Relaxed structures from a DFT study of a Ga dangling bond (backed by three N) near the interface of SiO2 on the polar faces of Al0.25Ga0.75N

They can include metastable forms and reference structures, such as a clean host or a free molecule. Learned potentials proposed many of the starting structures, and made any amorphous part.

A reaction's end (Al20Ga59H7N75O74Si33, net moment 1 μB), relaxed in HSE06:
268
Lattice="11.4786 0 0 -0.4415 11.4701 0 0.8757 -0.6175 24.9292" pbc="T T T"
N 2.266 8.837 0.441
N 8.46 7.183 0.496
N 4.582 11.056 0.583
N 9.361 4.157 0.678
N 6.204 4.891 0.738
N 3.26 5.714 0.708
N 0.124 6.444 0.694
N 5.391 7.926 0.681
N 0.994 3.391 0.842
N 10.718 9.561 0.836
N 7.74 10.314 0.836
N 1.839 0.41 0.864
N 10.33 1.137 0.929
N 7.181 1.901 0.863
N 4.092 2.693 0.952
Ga 7.989 5.407 1.244
Ga 10.257 7.71 1.225
Ga 4.057 9.291 1.206
Ga 6.752 0.082 1.34
Ga 3.703 0.845 1.305
Ga 11.114 4.696 1.325
Ga 1.885 7.028 1.253
Ga 7.178 8.508 1.304
Al 1.014 10.061 1.273
Ga 8.966 2.393 1.397
Ga 2.746 3.973 1.415
Al 4.981 6.169 1.368
Al 9.445 10.853 1.419
Al 0.552 1.653 1.452
Ga 5.867 3.168 1.493
N 7.983 5.444 3.229
N 1.926 7.007 3.24
N 10.225 7.715 3.2
N 7.107 8.48 3.247
N 4.058 9.221 3.205
N 1.053 9.978 3.19
N 6.721 0.088 3.287
N 3.676 0.852 3.276
N 0.579 1.644 3.314
N 8.917 2.405 3.337
N 2.759 3.996 3.347
N 11.12 4.687 3.27
N 4.958 6.213 3.268
N 9.391 10.791 3.292
N 5.858 3.204 3.402
Ga 10.728 9.497 3.838
Ga 1.901 0.324 3.861
Ga 10.269 1.124 3.899
Ga 4.071 2.654 3.934
Ga 0.984 3.44 3.931
Ga 9.341 4.208 3.908
Al 6.268 4.97 3.913
Al 3.213 5.744 3.898
Ga 0.117 6.476 3.855
Ga 8.459 7.216 3.873
Al 5.37 7.982 3.853
Al 2.335 8.752 3.864
Ga 7.602 10.272 3.894
Ga 4.521 11.015 3.901
Ga 7.153 1.871 3.958
N 1.876 0.333 5.808
N 10.249 1.113 5.831
N 6.263 4.962 5.808
N 3.177 5.744 5.801
N 0.13 6.444 5.826
N 8.456 7.235 5.82
N 5.351 8.018 5.763
N 2.346 8.729 5.79
N 10.704 9.504 5.785
N 7.549 10.305 5.847
N 7.122 1.835 5.893
N 4.053 2.645 5.87
N 0.943 3.447 5.862
N 9.383 4.212 5.853
N 4.532 11.001 5.861
Ga 0.545 1.626 6.426
Ga 8.914 2.398 6.431
Al 11.124 4.692 6.434
Al 1.871 6.97 6.4
Ga 10.236 7.724 6.415
Al 4.083 9.25 6.433
Ga 0.99 10.015 6.411
Ga 9.354 10.782 6.398
Al 6.691 0.082 6.467
Ga 3.644 0.838 6.458
Ga 5.826 3.18 6.493
Ga 2.73 3.95 6.458
Ga 8.017 5.454 6.498
Ga 4.951 6.239 6.491
Ga 7.113 8.499 6.469
N 8.902 2.386 8.349
N 11.118 4.663 8.318
N 1.87 6.946 8.302
N 4.111 9.226 8.348
N 9.336 10.772 8.329
N 6.664 0.1 8.361
N 3.599 0.877 8.407
N 0.56 1.588 8.363
N 2.761 3.906 8.403
N 7.966 5.427 8.448
N 10.194 7.735 8.355
N 7.069 8.468 8.429
N 0.976 10.063 8.379
N 5.785 3.216 8.452
N 4.997 6.233 8.483
Al 1.864 0.366 8.932
Ga 10.225 1.098 8.919
Ga 0.058 6.459 8.912
Ga 2.322 8.74 8.878
Ga 7.138 1.895 9.006
Al 4.048 2.646 8.988
Ga 0.972 3.393 9.005
Ga 9.35 4.16 9.003
Ga 3.216 5.68 9.037
Ga 10.644 9.51 8.96
Ga 7.558 10.277 8.964
Ga 4.47 11.034 9.046
Al 6.258 4.941 9.134
Ga 8.436 7.218 9.079
Al 5.361 7.996 9.126
N 1.823 0.353 10.829
N 10.208 1.102 10.829
N 4.022 2.638 10.848
N 11.57 6.489 10.83
N 2.267 8.704 10.833
N 7.204 1.895 10.94
N 9.376 4.1 10.92
N 10.646 9.539 10.946
N 7.576 10.29 10.878
N 0.93 3.306 10.956
N 3.149 5.741 11.034
N 8.459 7.22 11.02
N 4.413 11.002 11.039
N 6.267 4.926 11.096
N 5.298 8.058 11.09
Al 1.803 6.961 11.204
Ga 0.964 10.028 11.197
Al 0.454 1.537 11.426
Ga 6.678 0.117 11.518
Ga 3.581 0.908 11.544
Al 8.955 2.36 11.524
Ga 11.144 4.674 11.497
Ga 9.31 10.823 11.462
Ga 5.785 3.075 11.578
Ga 7.151 8.534 11.647
Ga 2.701 3.878 11.697
Ga 8.116 5.398 11.686
Ga 10.242 7.72 11.694
Al 3.901 9.266 11.69
Ga 4.937 6.224 11.796
O 11.74 0.984 13.093
O 5.376 2.182 13.145
O 9.337 2.157 13.211
O 11.423 5.171 13.219
H 10.5 7.877 13.202
O 3.026 9.246 13.235
O 6.937 -0.083 13.275
O 2.863 0.895 13.378
O 8.753 5.293 13.389
O 7.558 8.925 13.397
H 1.871 0.865 13.457
O 5.038 6.242 13.63
O 9.104 11.062 13.654
Si 10.317 1.096 13.896
H 3.197 1.55 14.036
Si 7.524 10.409 13.994
Si 10.148 5.259 14.19
Si 5.439 2.367 14.729
Si 3.203 9.203 14.85
O 6.492 3.57 14.989
O 3.856 2.653 15.141
O 3.177 5.174 15.142
Si 4.348 6.323 15.081
O 4.395 10.249 15.083
O 10.306 4.009 15.21
O 10.197 6.554 15.199
O 3.576 7.714 15.285
O 10.738 1.46 15.412
O 7.026 10.479 15.537
O 1.312 3.194 15.643
O 5.861 1.121 15.653
Si 2.833 3.745 15.801
O 1.906 9.544 15.791
Si 5.525 11.004 15.931
Si 11.21 2.934 15.966
O 7.963 5.527 16.067
Si 7.33 4.033 16.282
O 5.338 6.274 16.393
Si 9.115 6.661 16.378
O 8.733 8.24 16.588
O 10.964 9.687 16.706
O 8.374 2.917 16.797
Si 1.032 9.409 17.158
O 3.15 3.857 17.355
Si 9.531 9.388 17.423
O 6.243 4.127 17.484
O 5.167 10.65 17.455
O 10.847 2.996 17.553
O 8.63 10.709 17.73
Si 5.813 5.647 17.828
O 9.683 6.218 17.829
O 1.131 7.97 17.948
Si 9.316 2.91 18.127
O 1.524 10.564 18.208
O 7.122 6.245 18.626
Si 3.253 4.64 18.749
O 4.549 5.614 18.821
O 1.959 5.586 18.931
O 9.95 8.892 18.91
Si 5.53 -0.394 19.005
O 9.137 1.555 18.964
Si 8.652 5.754 18.993
Si 8.593 0.045 19.078
O 8.857 4.143 19.086
O 4.578 0.914 19.157
Si 1.497 7.095 19.285
O 7.024 0.068 19.358
Si 1.771 -0.359 19.731
O 3.432 3.439 19.791
O 4.585 9.766 19.842
O 2.16 1.194 19.932
O 2.739 7.846 19.991
Si 3.635 1.87 20.081
Si 10.071 9.821 20.237
O 11.285 10.868 20.167
O 11.741 6.872 20.34
O 9.093 6.454 20.369
O 8.768 10.747 20.367
Si 3.37 9.14 20.724
O 2.243 10.293 20.778
Si 10.354 7.117 21.131
O 10.228 8.71 21.376
O 4.338 1.924 21.526
O 5.762 -0.239 22.111
O 3.66 8.686 22.264
Si 5.225 1.173 22.619
O 10.191 6.48 22.65
O 5.342 4.205 23.218
O 1.566 7.307 23.23
O 6.156 8.634 23.163
O 11.479 4.248 23.292
O 2.742 4.713 23.33
O 6.416 1.949 23.398
O 10.165 1.917 23.379
O 8.765 4.113 23.372
O 7.408 6.265 23.393
O 1.517 0.876 23.505
O 4.675 6.614 23.536
O 8.735 8.336 23.539
Si 2.69 8.387 23.547
Ga 5.992 10.367 23.532
O 8.175 -0.561 23.577
O 10.307 10.357 23.644
O 4.095 0.662 23.742
Ga 7.003 3.728 23.722
Ga 1.173 5.57 23.67
Si 8.963 6.756 23.684
O 1.984 9.865 23.665
Si 10.186 3.461 23.791
Si 4.19 5.083 23.835
Si 6.147 7.231 23.833
Ga 11.25 0.6 23.879
Si 2.686 -0.056 24.036
Si 8.834 9.856 24
H 1.896 2.751 24.748
H 11.54 9.042 24.746
H 8.015 1.256 24.769
H 5.066 2.116 24.87

A reaction's end (Al20Ga59H7N75O74Si33, net moment 1 μB), relaxed in HSE06:
268
Lattice="11.4786 0 0 -0.4415 11.4701 0 0.8757 -0.6175 24.9292" pbc="T T T"
N 8.488 7.186 0.496
N 2.296 8.84 0.453
N 4.62 11.067 0.585
N 9.398 4.161 0.684
N 6.237 4.897 0.747
N 3.297 5.72 0.717
N 0.159 6.445 0.708
N 5.42 7.939 0.687
N 10.748 9.563 0.848
N 7.776 10.329 0.847
N 1.875 0.413 0.881
N 10.366 1.139 0.933
N 7.218 1.908 0.87
N 1.033 3.394 0.851
N 4.133 2.697 0.955
Ga 10.29 7.712 1.235
Ga 4.092 9.305 1.216
Ga 3.744 0.849 1.311
Ga 11.151 4.698 1.337
Ga 8.025 5.412 1.252
Ga 1.921 7.031 1.267
Ga 7.214 8.52 1.311
Al 1.046 10.062 1.284
Ga 6.786 0.089 1.352
Ga 9.005 2.397 1.407
Ga 2.788 3.975 1.422
Al 5.019 6.179 1.377
Al 9.481 10.858 1.433
Al 0.587 1.657 1.461
Ga 5.906 3.175 1.506
N 8.032 5.448 3.239
N 10.271 7.714 3.21
N 4.11 9.225 3.216
N 1.102 9.974 3.197
N 6.773 0.088 3.299
N 3.732 0.853 3.28
N 0.626 1.644 3.32
N 8.969 2.405 3.347
N 11.167 4.688 3.279
N 5.009 6.218 3.279
N 1.975 7.005 3.251
N 7.158 8.485 3.256
N 9.44 10.792 3.302
N 5.91 3.205 3.415
N 2.812 3.996 3.354
Ga 10.776 9.497 3.849
Ga 1.955 0.323 3.857
Ga 10.319 1.121 3.916
Ga 4.123 2.652 3.944
Ga 1.033 3.439 3.934
Ga 9.389 4.209 3.919
Al 6.321 4.973 3.924
Al 3.266 5.743 3.906
Ga 0.165 6.477 3.866
Ga 8.508 7.22 3.89
Al 5.426 7.988 3.867
Al 2.39 8.751 3.873
Ga 7.657 10.275 3.915
Ga 4.576 11.018 3.916
Ga 7.207 1.868 3.97
N 1.948 0.327 5.795
N 10.316 1.107 5.846
N 6.329 4.963 5.821
N 3.243 5.739 5.811
N 0.19 6.439 5.838
N 8.516 7.238 5.841
N 5.425 8.019 5.781
N 2.418 8.718 5.796
N 10.766 9.501 5.791
N 7.188 1.827 5.904
N 4.119 2.639 5.883
N 1.003 3.444 5.861
N 9.441 4.21 5.862
N 7.622 10.305 5.87
N 4.606 10.999 5.876
Ga 0.624 1.614 6.423
Ga 8.98 2.392 6.444
Al 11.184 4.683 6.441
Al 1.934 6.964 6.404
Ga 10.3 7.727 6.434
Al 4.154 9.25 6.447
Ga 1.059 10.011 6.403
Ga 9.429 10.778 6.438
Al 6.766 0.075 6.498
Ga 3.706 0.826 6.468
Ga 5.9 3.175 6.494
Ga 2.787 3.941 6.453
Ga 8.084 5.456 6.517
Ga 5.02 6.242 6.496
Ga 7.183 8.509 6.504
N 0.67 1.567 8.344
N 11.181 4.64 8.326
N 1.94 6.923 8.313
N 1.07 10.046 8.343
N 6.761 0.087 8.4
N 3.676 0.863 8.415
N 8.976 2.378 8.355
N 2.821 3.89 8.401
N 10.273 7.733 8.373
N 4.195 9.229 8.359
N 9.446 10.768 8.373
N 5.873 3.209 8.451
N 8.04 5.432 8.471
N 5.07 6.238 8.503
N 7.15 8.487 8.473
Ga 10.346 1.122 8.93
Al 4.131 2.636 8.944
Ga 0.116 6.436 8.913
Ga 2.396 8.739 8.863
Al 1.939 0.323 8.972
Ga 7.224 1.883 9.033
Ga 1.021 3.351 9.01
Ga 9.413 4.143 9.021
Ga 3.291 5.658 8.994
Ga 10.783 9.501 8.997
Ga 7.678 10.289 9.044
Al 6.331 4.935 9.138
Ga 8.514 7.23 9.106
Ga 4.554 11.041 9.071
Al 5.438 8.011 9.153
N 1.934 0.254 10.844
N 10.394 1.193 10.805
N 4.111 2.671 10.793
N 0.16 6.454 10.836
N 2.388 8.633 10.784
N 9.436 4.082 10.941
N 7.286 1.886 10.976
N 0.986 3.279 10.967
N 8.531 7.233 11.048
N 10.832 9.5 10.964
N 7.771 10.328 10.982
N 6.331 4.919 11.097
N 3.231 5.691 11.055
Al 1.877 6.924 11.139
N 5.369 8.084 11.134
N 4.5 11.034 11.071
Ga 1.156 9.96 11.445
Ga 9.605 10.901 11.426
Al 9.069 2.317 11.55
Ga 2.739 3.785 11.5
Ga 11.202 4.65 11.497
Ga 6.798 0.107 11.596
Ga 3.638 0.966 11.566
Ga 5.863 3.058 11.578
Al 3.935 9.309 11.643
Al 0.673 1.43 11.693
Ga 8.178 5.395 11.665
Ga 10.332 7.723 11.698
Ga 7.257 8.572 11.725
Ga 5.033 6.231 11.796
O 2.296 1.827 12.806
O 11.331 0.297 12.975
O 5.24 2.113 13.088
H 2.813 4.557 13.103
O 2.644 9.541 13.071
O 9.308 1.934 13.235
O 11.435 5.121 13.239
H 10.567 7.843 13.216
O 6.876 -0.133 13.362
O 8.746 5.264 13.377
O 7.436 8.874 13.517
O 5.033 6.121 13.629
H 2.447 1.921 13.754
Si 10.17 0.832 14.033
Si 10.135 5.232 14.177
Si 7.342 10.326 14.21
O 8.848 10.977 14.381
Si 5.299 2.379 14.675
Si 2.945 9.335 14.693
O 6.414 3.55 14.856
O 3.554 7.864 14.86
O 4.025 10.492 14.905
Si 4.266 6.425 15.006
O 3.762 2.809 15.075
O 3.042 5.314 15.131
O 10.215 3.966 15.176
O 10.164 6.526 15.186
O 10.906 1.453 15.334
O 6.569 10.29 15.646
O 5.687 1.166 15.662
O 1.248 3.324 15.666
Si 2.766 3.857 15.806
O 1.754 9.47 15.772
Si 11.166 2.939 15.937
Si 5.163 11.039 15.905
O 7.834 5.58 15.957
Si 7.208 4.08 16.155
Si 9.019 6.669 16.301
O 5.136 6.457 16.399
O 8.642 8.25 16.485
O 8.239 2.973 16.713
O 10.877 9.684 16.672
Si 0.919 9.403 17.164
O 3.116 3.929 17.349
O 6.075 4.217 17.311
Si 9.425 9.398 17.329
O 4.641 10.669 17.381
O 10.717 2.97 17.506
O 8.547 10.737 17.582
Si 5.681 5.716 17.767
O 9.555 6.222 17.763
O 1.042 7.967 17.947
Si 9.171 2.925 18.045
O 1.412 10.563 18.21
O 7.01 6.269 18.557
Si 3.172 4.66 18.772
O 4.474 5.627 18.832
O 9.795 8.903 18.831
Si 5.308 -0.396 18.923
Si 8.437 0.037 18.918
O 8.93 1.565 18.858
O 1.863 5.587 18.944
Si 8.533 5.763 18.933
O 8.721 4.151 19.018
O 6.857 -0.027 19.071
O 4.469 0.964 19.188
Si 1.401 7.098 19.288
Si 1.638 -0.374 19.742
O 3.303 3.443 19.805
O 4.436 9.794 19.834
O 2.056 1.17 19.988
O 2.651 7.823 20
Si 3.519 1.881 20.128
O 11.133 10.867 20.127
Si 9.898 9.835 20.156
O 8.591 10.765 20.233
O 8.986 6.44 20.317
O 11.628 6.913 20.318
Si 3.254 9.133 20.726
O 2.079 10.241 20.789
Si 10.226 7.135 21.085
O 10.03 8.727 21.305
O 4.259 1.934 21.56
O 5.79 -0.204 22.084
O 3.627 8.696 22.249
Si 5.215 1.189 22.609
O 10.129 6.495 22.601
O 5.372 4.247 23.207
O 1.57 7.311 23.25
O 6.142 8.655 23.164
O 11.481 4.287 23.287
O 2.767 4.714 23.344
O 10.209 1.928 23.38
O 6.402 1.973 23.386
O 8.782 4.112 23.384
O 7.404 6.275 23.4
O 1.55 0.877 23.518
Ga 6.014 10.397 23.515
O 8.201 -0.55 23.576
O 4.672 6.641 23.552
O 8.724 8.346 23.572
Si 2.702 8.384 23.564
O 10.331 10.358 23.636
Ga 7.018 3.741 23.728
Ga 1.2 5.573 23.685
Si 8.957 6.764 23.69
O 1.994 9.861 23.696
O 4.128 0.635 23.753
Si 10.21 3.471 23.797
Si 4.214 5.099 23.844
Si 6.152 7.254 23.841
Ga 11.28 0.6 23.884
Si 8.858 9.869 24.011
Si 2.711 -0.06 24.056
H 8.057 1.261 24.777
H 1.936 2.754 24.757
H 11.572 9.044 24.758
H 5.12 2.117 24.873
